Relaxed surfaces of Ti4B6Pd (P-6m2)

Miller indices refer to the conventional cell with roughly a = 3.0 Å, c = 13.8 Å. A slab's termination, or an adsorbate's site, needn't be the most stable one. Unless it was free, the lattice is the bulk crystal's, which may come from another functional.

A (0001) slab (6 B, 1 Pd and 4 Ti atoms), relaxed in r2SCAN with the first 5 atoms held:
11
Lattice="3.012 0 0 -1.506 2.6085 0 0 0 26.4443" pbc="T T F"
B 1.506 0.869 11.026
B 0 1.739 11.043
Ti 0 0 12.656
B 1.506 0.869 14.278
B 0 1.739 14.278
Pd 0 1.739 7.468
Ti 0 0 9.466
Ti 0 0 15.901
B 1.506 0.869 17.522
B 0 1.739 17.522
Ti 0 0 19.058
